Relaxed point defects in LaTaO4 (P21/c)

Each is one defect in a periodic cell, named by the atoms that it adds and removes. Nearby atoms may have rearranged, and its site needn't be the most stable one. Unless it was free, the lattice is the bulk crystal's, which may come from another functional.

Ge in place of one Ta atom (GeLa8O32Ta7, charge -1), loosely relaxed in r2SCAN:
48
Lattice="7.6699 -5.5755 0.0128 -7.6699 -5.5755 -0.0128 1.5587 -5.5755 -7.6648" pbc="T T T"
O -1.05 -9.288 -7.286
O 6.608 -9.313 -7.258
La 0.3 -12.67 -6.892
La 0.188 -7.107 -6.933
O -5.082 -11.188 -6.635
O 2.675 -11.221 -6.607
O 2.182 -8.266 -6.365
O 2.273 -13.803 -6.344
Ge 3.794 -12.631 -6.148
O -2.234 -11.574 -6.05
Ta 3.783 -7.045 -6.142
O 5.398 -11.645 -5.994
O -3.083 -8.712 -5.51
Ta 6.159 -9.898 -5.369
Ta -1.503 -9.808 -5.367
O 4.536 -8.82 -5.444
O 0.127 -11.052 -5.137
O 0.126 -5.495 -5.147
O -0.264 -8.413 -4.885
O 7.383 -8.441 -4.878
La 2.131 -9.926 -4.602
La 2.105 -4.285 -4.583
O 3.384 -12.124 -4.237
O 3.382 -6.494 -4.227
O -1.862 -10.209 -3.452
O -1.837 -4.661 -3.437
La -0.563 -12.43 -3.108
La -0.569 -6.858 -3.097
O -5.847 -8.328 -2.785
O 1.843 -8.328 -2.783
O 1.412 -11.248 -2.533
O 1.402 -5.684 -2.535
Ta -4.649 -6.883 -2.377
Ta 3.005 -6.892 -2.257
O -2.971 -7.897 -2.201
O 4.699 -7.896 -2.218
O -3.911 -5.108 -1.64
O 3.746 -5.087 -1.623
Ta -2.243 -9.67 -1.522
Ta -2.234 -4.1 -1.535
O -0.621 -8.482 -1.291
O -0.63 -2.898 -1.306
O 6.589 -5.553 -1.055
O -1.057 -5.541 -1.045
La 1.402 -9.601 -0.718
La 1.358 -4.089 -0.708
O -5.056 -7.434 -0.397
O 2.624 -7.418 -0.387

Ge in place of one Ta atom (GeLa8O32Ta7, charge +1), loosely relaxed in r2SCAN:
48
Lattice="7.6699 -5.5755 0.0128 -7.6699 -5.5755 -0.0128 1.5587 -5.5755 -7.6648" pbc="T T T"
O 3.278 -11.673 -7.274
O 6.531 -9.39 -7.263
O -1.104 -9.271 -7.238
La 0.166 -12.772 -6.908
La 0.154 -7.112 -6.919
O -5.031 -11.196 -6.637
O 2.201 -8.293 -6.428
O 2.302 -13.729 -6.232
Ta 3.812 -7.071 -6.204
O -2.175 -11.657 -6.002
Ge 3.886 -12.762 -5.8
O 5.477 -11.81 -5.788
Ta -1.409 -9.866 -5.367
Ta 6.134 -9.923 -5.35
O 4.484 -8.873 -5.449
O -3.086 -8.822 -5.347
O 0.244 -11.048 -5.222
O 0.12 -5.489 -5.148
O 7.342 -8.473 -4.877
O -0.192 -8.458 -4.847
La 2.047 -4.279 -4.591
La 2.079 -9.726 -4.481
O 3.284 -11.949 -4.269
O 3.377 -6.536 -4.258
O -1.768 -10.254 -3.433
O -1.87 -4.633 -3.392
La -0.489 -12.419 -3.103
La -0.598 -6.852 -3.089
O -5.882 -8.241 -2.808
O 1.774 -8.251 -2.702
O 1.358 -5.625 -2.569
O 1.407 -11.175 -2.499
Ta 3.014 -6.774 -2.4
O -2.993 -7.873 -2.285
Ta -4.637 -6.83 -2.343
O 4.516 -7.915 -2.038
O 3.705 -5.022 -1.729
Ta -2.231 -9.696 -1.552
O -3.942 -5.107 -1.584
Ta -2.243 -4.117 -1.507
O -0.699 -2.873 -1.328
O -0.676 -8.476 -1.24
O 6.571 -5.56 -1.037
O -1.077 -5.536 -0.973
La 1.34 -3.986 -0.822
La 1.37 -9.575 -0.683
O -5.011 -7.432 -0.429
O 2.523 -7.171 -0.324

Ge in place of one Ta atom (GeLa8O32Ta7, charge +3), loosely relaxed in r2SCAN:
48
Lattice="7.6699 -5.5755 0.0128 -7.6699 -5.5755 -0.0128 1.5587 -5.5755 -7.6648" pbc="T T T"
O 6.532 -9.366 -7.314
O -1.117 -9.184 -7.336
La -0.257 -12.623 -7.134
La 0.285 -7.049 -6.969
O -5.132 -11.239 -6.653
Ge 4.287 -12.834 -6.422
O 2.212 -8.356 -6.4
O 2.486 -12.281 -6.321
O 5.525 -11.665 -6.144
O -2.279 -11.587 -6.097
Ta 3.75 -7.07 -6.08
O -3.362 -8.869 -5.724
Ta 6.228 -9.853 -5.363
Ta -1.458 -9.799 -5.419
O 4.54 -8.832 -5.418
O 0.09 -10.959 -5.324
O 0.13 -5.469 -5.135
O 7.457 -8.405 -5.03
O 2.228 -12.53 -4.892
O -0.364 -8.336 -4.933
La 2.088 -4.312 -4.551
La 2.116 -9.857 -4.548
O 3.474 -12.083 -4.266
O 3.389 -6.472 -4.255
O -1.892 -10.156 -3.526
O -1.824 -4.652 -3.457
La -0.532 -12.428 -3.187
La -0.516 -6.857 -3.067
O -5.762 -8.354 -2.754
O 1.813 -8.321 -2.844
O 1.495 -11.288 -2.581
O 1.455 -5.645 -2.603
Ta 3.051 -6.885 -2.356
O 4.704 -7.893 -2.277
O -2.897 -7.839 -2.184
Ta -4.607 -6.933 -2.133
Ta -2.221 -9.711 -1.566
O -3.826 -5.181 -1.587
O 3.788 -5.168 -1.634
Ta -2.196 -4.044 -1.558
O -0.597 -2.852 -1.369
O -0.985 -11.096 -1.171
O -0.632 -8.469 -1.164
O -0.949 -5.441 -0.995
La 1.339 -9.728 -0.839
La 1.323 -4.087 -0.813
O 2.518 -7.473 -0.497
O -4.997 -7.497 -0.36

Ge in place of one Ta atom (GeLa8O32Ta7, atomic moments summing to 0.9 μB), loosely relaxed in r2SCAN:
48
Lattice="7.6699 -5.5755 0.0128 -7.6699 -5.5755 -0.0128 1.5587 -5.5755 -7.6648" pbc="T T T"
O -1.055 -9.282 -7.29
O 6.579 -9.33 -7.265
La 0.185 -12.685 -6.929
La 0.196 -7.108 -6.945
O -5.094 -11.179 -6.627
O 2.686 -11.24 -6.598
O 2.188 -8.271 -6.383
O 2.257 -13.752 -6.348
Ge 3.804 -12.657 -6.128
O -2.232 -11.583 -6.052
Ta 3.772 -7.038 -6.14
O 5.384 -11.649 -6.011
O -3.102 -8.731 -5.521
Ta 6.156 -9.871 -5.361
Ta -1.493 -9.806 -5.382
O 4.527 -8.808 -5.435
O 0.141 -11.05 -5.172
O 0.092 -5.507 -5.146
O -0.256 -8.418 -4.891
O 7.389 -8.445 -4.886
La 2.125 -9.884 -4.577
La 2.078 -4.295 -4.575
O 3.387 -12.122 -4.249
O 3.369 -6.494 -4.227
O -1.855 -10.205 -3.46
O -1.848 -4.657 -3.44
La -0.555 -12.42 -3.117
La -0.568 -6.865 -3.091
O -5.846 -8.319 -2.793
O 1.823 -8.309 -2.767
O 1.421 -11.239 -2.548
O 1.397 -5.666 -2.542
Ta -4.644 -6.88 -2.352
Ta 3.008 -6.879 -2.27
O -2.961 -7.879 -2.21
O 4.688 -7.885 -2.208
O -3.914 -5.104 -1.642
O 3.738 -5.082 -1.635
Ta -2.243 -9.68 -1.541
Ta -2.234 -4.096 -1.541
O -0.636 -8.481 -1.27
O -0.632 -2.894 -1.323
O 6.592 -5.549 -1.067
O -1.057 -5.533 -1.038
La 1.398 -9.603 -0.721
La 1.35 -4.067 -0.734
O -5.054 -7.42 -0.406
O 2.617 -7.406 -0.375

Ge in place of one Ta atom (GeLa8O32Ta7, charge +2, atomic moments summing to 0.9 μB), loosely relaxed in r2SCAN:
48
Lattice="7.6699 -5.5755 0.0128 -7.6699 -5.5755 -0.0128 1.5587 -5.5755 -7.6648" pbc="T T T"
O 3.594 -11.74 -7.304
O 6.508 -9.416 -7.252
O -1.128 -9.247 -7.233
La 0.046 -12.763 -6.929
La 0.176 -7.107 -6.927
O -5.08 -11.223 -6.655
O 2.203 -8.321 -6.436
O 2.295 -13.577 -6.217
Ta 3.798 -7.081 -6.217
O -2.19 -11.652 -6.043
O 5.426 -11.837 -5.793
Ge 3.878 -12.82 -5.631
Ta -1.406 -9.871 -5.372
O 4.471 -8.861 -5.421
Ta 6.12 -9.911 -5.342
O -3.144 -8.875 -5.303
O 0.223 -11.043 -5.228
O 0.072 -5.51 -5.145
O 7.337 -8.485 -4.883
O -0.213 -8.455 -4.841
La 1.984 -4.257 -4.619
La 2.063 -9.717 -4.458
O 3.393 -6.477 -4.317
O 3.291 -11.9 -4.221
O -1.772 -10.262 -3.428
O -1.87 -4.648 -3.377
La -0.504 -12.417 -3.104
La -0.579 -6.846 -3.065
O -5.879 -8.235 -2.819
O 1.804 -8.233 -2.68
O 1.39 -5.61 -2.612
O 1.412 -11.181 -2.487
Ta 3.065 -6.757 -2.495
O -2.989 -7.874 -2.276
Ta -4.63 -6.833 -2.299
O 4.559 -7.9 -2.095
O 3.724 -5.069 -1.696
Ta -2.229 -9.706 -1.561
O -3.92 -5.126 -1.54
Ta -2.24 -4.107 -1.505
O -0.692 -2.862 -1.323
O -0.688 -8.468 -1.215
O 6.604 -5.539 -1.035
O -1.015 -5.492 -0.937
La 1.321 -3.979 -0.87
La 1.32 -9.628 -0.701
O -5.012 -7.463 -0.429
O 2.488 -7.191 -0.427
